Relaxed structures from a DFT study of O on N's site next to a vacancy of Si in Si3N4 (P63/m)

They can include metastable forms, forms that only their symmetry keeps from distorting, and reference structures, such as a clean host or a free molecule. Many lattices were held, and may come from another functional. Learned potentials proposed many of the starting structures, and made any amorphous part.

A supercell with the defect (47 N, 1 O and 35 Si atoms, charge -3), relaxed in r2SCAN:
83
Lattice="3.8027 -6.5865 -5.8122 3.8027 6.5865 -5.8122 7.6055 0 5.8122" pbc="T T T"
N 6.578 2.198 -9.456
N 10.015 -0.211 -9.439
Si 10.007 -1.18 -7.99
Si 7.367 2.665 -7.99
Si 5.179 1.117 -6.593
Si 7.759 -2.664 -6.534
N 10.002 -0.213 -6.537
Si 9.813 1.509 -6.539
N 6.588 2.19 -6.523
N 6.228 -2.163 -6.404
Si 5.413 -1.542 -5.157
N 5.151 -4.663 -5.075
Si 3.589 -3.905 -5.082
N 3.784 -2.196 -5.087
N 8.665 -2.206 -5.072
N 11.418 -2.204 -5.096
Si 10.042 -1.181 -5.083
N 5.219 0.198 -5.091
N 12.803 0.211 -5.083
N 8.978 1.96 -5.086
Si 7.391 2.677 -5.088
N 4.878 4.387 -5.094
N 7.62 4.398 -5.07
Si 6.229 5.432 -5.092
Si 13.039 -1.532 -5.023
N 13.851 -2.147 -3.773
Si 7.779 -2.648 -3.656
N 11.396 2.214 -3.682
Si 6.003 -5.075 -3.632
N 7.591 -4.382 -3.641
N 6.196 -1.971 -3.608
N 2.389 -0.192 -3.628
N 9.995 -0.218 -3.635
Si 5.202 1.128 -3.648
Si 12.787 1.113 -3.57
Si 9.835 1.512 -3.636
N 3.843 2.163 -3.606
N 6.611 2.158 -3.628
Si 3.966 3.916 -3.638
N 5.166 -4.626 -2.176
Si 11.195 -3.91 -2.18
O 11.199 -2.283 -2.188
N 3.789 -2.195 -2.163
N 8.567 -2.135 -2.184
Si 5.385 -1.528 -2.178
Si 10.024 -1.164 -2.183
Si 2.411 -1.144 -2.176
N 5.246 0.192 -2.175
N 12.752 0.277 -2.176
N 8.991 1.96 -2.183
Si 7.407 2.673 -2.181
N 4.833 4.385 -2.176
N 7.613 4.391 -2.185
Si 9.2 5.088 -2.177
N 10.035 4.662 -0.759
Si 8.984 -5.438 -0.706
N 7.599 -4.387 -0.742
N 10.388 -4.417 -0.727
Si 7.803 -2.666 -0.732
N 6.212 -1.981 -0.711
N 2.402 -0.186 -0.726
N 9.994 -0.219 -0.732
Si 5.2 1.15 -0.737
Si 9.834 1.514 -0.723
Si 2.226 1.572 -0.726
N 3.838 2.167 -0.733
N 6.611 2.159 -0.73
N 11.393 2.216 -0.676
Si 11.6 3.922 -0.698
N 8.609 -2.157 0.722
Si 5.398 -1.513 0.736
Si 10.032 -1.151 0.732
N 5.225 0.21 0.729
N 8.961 1.915 0.718
Si 7.41 2.678 0.725
Si 7.814 -2.678 2.181
N 6.235 -1.949 2.181
Si 5.176 1.173 2.176
Si 9.838 1.568 2.182
N 6.594 2.162 2.174
N 8.618 -2.173 3.635
N 5.194 0.225 3.626
N 8.957 1.955 3.633

A supercell with the defect (47 N, 1 O and 35 Si atoms, charge -3), relaxed in HSE06:
83
Lattice="3.8027 -6.5865 -5.8122 3.8027 6.5865 -5.8122 7.6055 0 5.8122" pbc="T T T"
N 6.577 2.199 -9.457
N 10.014 -0.209 -9.44
Si 10.007 -1.179 -7.991
Si 7.365 2.666 -7.991
Si 5.178 1.119 -6.592
Si 7.764 -2.669 -6.53
N 10.001 -0.212 -6.539
Si 9.812 1.512 -6.539
N 6.587 2.191 -6.523
N 6.23 -2.179 -6.393
Si 5.413 -1.546 -5.154
N 5.151 -4.662 -5.073
Si 3.588 -3.904 -5.082
N 3.783 -2.195 -5.086
N 8.667 -2.205 -5.07
N 11.418 -2.203 -5.1
Si 10.044 -1.179 -5.084
N 5.221 0.196 -5.09
N 12.804 0.209 -5.082
N 8.978 1.963 -5.085
Si 7.389 2.679 -5.088
N 4.881 4.388 -5.094
N 7.62 4.399 -5.071
Si 6.23 5.436 -5.094
Si 13.04 -1.535 -5.028
N 13.856 -2.157 -3.785
Si 7.778 -2.649 -3.656
N 11.396 2.215 -3.684
Si 6.002 -5.073 -3.631
N 7.591 -4.382 -3.641
N 6.195 -1.971 -3.607
N 2.388 -0.189 -3.629
N 9.994 -0.217 -3.636
Si 5.203 1.125 -3.647
Si 12.786 1.115 -3.571
Si 9.835 1.514 -3.636
N 3.846 2.161 -3.604
N 6.611 2.158 -3.629
Si 3.972 3.912 -3.64
N 5.165 -4.623 -2.175
Si 11.193 -3.908 -2.18
O 11.192 -2.284 -2.186
N 3.787 -2.194 -2.162
N 8.564 -2.136 -2.184
Si 5.383 -1.53 -2.177
Si 10.02 -1.164 -2.183
Si 2.411 -1.141 -2.177
N 5.246 0.19 -2.174
N 12.756 0.283 -2.175
N 8.991 1.961 -2.182
Si 7.407 2.674 -2.182
N 4.833 4.386 -2.175
N 7.613 4.392 -2.187
Si 9.2 5.086 -2.179
N 10.034 4.659 -0.762
Si 8.983 -5.439 -0.705
N 7.599 -4.387 -0.742
N 10.387 -4.417 -0.728
Si 7.803 -2.668 -0.731
N 6.212 -1.981 -0.712
N 2.402 -0.182 -0.728
N 9.991 -0.219 -0.733
Si 5.202 1.147 -0.736
Si 9.834 1.515 -0.722
Si 2.227 1.579 -0.725
N 3.842 2.165 -0.731
N 6.612 2.158 -0.732
N 11.393 2.216 -0.673
Si 11.6 3.922 -0.697
N 8.609 -2.157 0.723
Si 5.398 -1.514 0.736
Si 10.032 -1.149 0.732
N 5.226 0.209 0.73
N 8.961 1.916 0.718
Si 7.41 2.678 0.724
Si 7.815 -2.678 2.182
N 6.234 -1.95 2.18
Si 5.174 1.173 2.176
Si 9.838 1.573 2.182
N 6.593 2.163 2.173
N 8.617 -2.172 3.637
N 5.195 0.225 3.626
N 8.956 1.958 3.633

A supercell with the defect (47 N, 1 O and 35 Si atoms, charge -3), relaxed in PBEsol:
83
Lattice="3.8027 -6.5865 -5.8122 3.8027 6.5865 -5.8122 7.6055 0 5.8122" pbc="T T T"
N 6.559 2.191 -9.451
N 10.024 -0.196 -9.437
Si 10.016 -1.167 -7.99
Si 7.35 2.669 -7.989
Si 5.169 1.096 -6.596
Si 7.768 -2.668 -6.537
N 10.008 -0.197 -6.54
Si 9.81 1.528 -6.54
N 6.571 2.182 -6.525
N 6.207 -2.215 -6.423
Si 5.416 -1.565 -5.16
N 5.135 -4.662 -5.07
Si 3.571 -3.905 -5.078
N 3.782 -2.197 -5.079
N 8.669 -2.195 -5.08
N 11.416 -2.202 -5.102
Si 10.049 -1.165 -5.088
N 5.222 0.178 -5.095
N 12.807 0.193 -5.08
N 8.971 1.974 -5.086
Si 7.375 2.679 -5.089
N 4.886 4.396 -5.088
N 7.619 4.398 -5.071
Si 6.239 5.451 -5.093
Si 13.043 -1.552 -5.02
N 13.834 -2.194 -3.755
Si 7.795 -2.649 -3.657
N 11.402 2.209 -3.683
Si 5.997 -5.058 -3.63
N 7.593 -4.38 -3.642
N 10.382 -4.418 -3.637
N 6.202 -1.987 -3.613
N 2.396 -0.171 -3.627
N 9.999 -0.204 -3.638
Si 5.199 1.109 -3.649
Si 12.777 1.093 -3.566
Si 9.83 1.527 -3.637
N 3.853 2.161 -3.604
N 6.602 2.152 -3.629
Si 3.978 3.912 -3.637
N 10.047 4.622 -3.63
N 5.156 -4.611 -2.175
Si 11.185 -3.901 -2.18
O 11.231 -2.269 -2.188
N 3.786 -2.194 -2.16
N 8.587 -2.13 -2.188
Si 5.391 -1.548 -2.177
Si 2.42 -1.123 -2.174
Si 10.047 -1.15 -2.184
N 5.249 0.174 -2.175
N 12.741 0.23 -2.175
N 8.984 1.971 -2.184
Si 7.393 2.675 -2.182
N 4.841 4.394 -2.177
N 7.613 4.392 -2.187
Si 9.207 5.072 -2.177
N 10.042 4.648 -0.754
Si 8.979 -5.451 -0.705
N 7.604 -4.387 -0.743
N 10.374 -4.411 -0.727
Si 7.826 -2.668 -0.733
N 6.224 -1.997 -0.712
N 2.41 -0.164 -0.724
N 10 -0.207 -0.731
Si 5.196 1.133 -0.737
Si 9.829 1.527 -0.723
Si 2.221 1.604 -0.724
N 3.846 2.167 -0.734
N 6.6 2.154 -0.732
N 11.399 2.212 -0.674
Si 11.615 3.92 -0.696
N 8.623 -2.152 0.724
Si 5.406 -1.531 0.736
Si 10.041 -1.134 0.737
N 5.228 0.195 0.73
N 8.948 1.919 0.714
Si 7.393 2.68 0.724
Si 7.833 -2.683 2.183
Si 5.168 1.162 2.177
Si 9.834 1.597 2.181
N 8.631 -2.168 3.64
N 5.195 0.212 3.626
N 8.942 1.955 3.633

A supercell with the defect (47 N, 1 O and 35 Si atoms, charge -3), relaxed in RPBE:
83
Lattice="3.8027 -6.5865 -5.8122 3.8027 6.5865 -5.8122 7.6055 0 5.8122" pbc="T T T"
N 6.564 2.188 -9.451
N 10.02 -0.199 -9.437
Si 10.013 -1.169 -7.99
Si 7.354 2.667 -7.989
Si 5.174 1.094 -6.601
Si 7.759 -2.66 -6.538
N 10.004 -0.199 -6.54
Si 9.81 1.525 -6.54
N 6.576 2.178 -6.525
N 6.204 -2.191 -6.439
Si 5.419 -1.561 -5.164
N 5.136 -4.665 -5.071
Si 3.573 -3.905 -5.078
N 3.783 -2.197 -5.08
N 8.664 -2.191 -5.081
N 11.416 -2.202 -5.101
Si 10.047 -1.167 -5.088
N 5.226 0.181 -5.095
N 12.811 0.195 -5.079
N 8.971 1.968 -5.086
Si 7.378 2.676 -5.089
N 4.88 4.398 -5.088
N 7.619 4.397 -5.072
Si 6.235 5.447 -5.093
Si 13.045 -1.549 -5.016
Si 7.793 -2.647 -3.657
N 13.829 -2.171 -3.738
Si 5.199 1.113 -3.651
N 11.404 2.207 -3.68
Si 5.998 -5.062 -3.631
N 7.593 -4.381 -3.641
N 10.386 -4.421 -3.637
N 6.203 -1.981 -3.615
N 2.391 -0.174 -3.627
N 9.997 -0.207 -3.638
Si 12.783 1.09 -3.561
Si 9.831 1.524 -3.636
N 6.605 2.149 -3.63
N 3.849 2.165 -3.606
Si 3.969 3.919 -3.636
N 10.048 4.626 -3.629
N 5.157 -4.617 -2.176
Si 11.187 -3.902 -2.18
O 11.237 -2.268 -2.187
N 3.787 -2.194 -2.161
N 8.584 -2.127 -2.188
Si 5.391 -1.543 -2.179
Si 10.046 -1.152 -2.184
Si 2.418 -1.126 -2.174
N 5.25 0.179 -2.177
N 12.756 0.219 -2.175
N 8.984 1.966 -2.183
Si 7.395 2.673 -2.182
N 4.834 4.399 -2.177
N 7.613 4.391 -2.186
Si 9.207 5.073 -2.175
N 10.043 4.651 -0.751
Si 8.982 -5.45 -0.703
N 7.604 -4.387 -0.742
N 10.378 -4.414 -0.727
Si 7.823 -2.666 -0.733
N 6.224 -1.991 -0.714
N 2.405 -0.168 -0.724
N 9.998 -0.21 -0.731
Si 5.195 1.137 -0.737
Si 9.83 1.524 -0.723
Si 2.22 1.597 -0.725
N 3.843 2.171 -0.733
N 6.603 2.152 -0.732
N 11.4 2.21 -0.678
Si 11.613 3.919 -0.696
N 8.619 -2.149 0.724
Si 5.406 -1.528 0.736
Si 10.04 -1.137 0.737
N 5.231 0.197 0.73
N 8.948 1.915 0.715
Si 7.396 2.679 0.723
Si 7.831 -2.683 2.183
Si 5.171 1.162 2.177
Si 9.834 1.591 2.182
N 8.627 -2.166 3.639
N 5.2 0.213 3.628
N 8.942 1.952 3.633
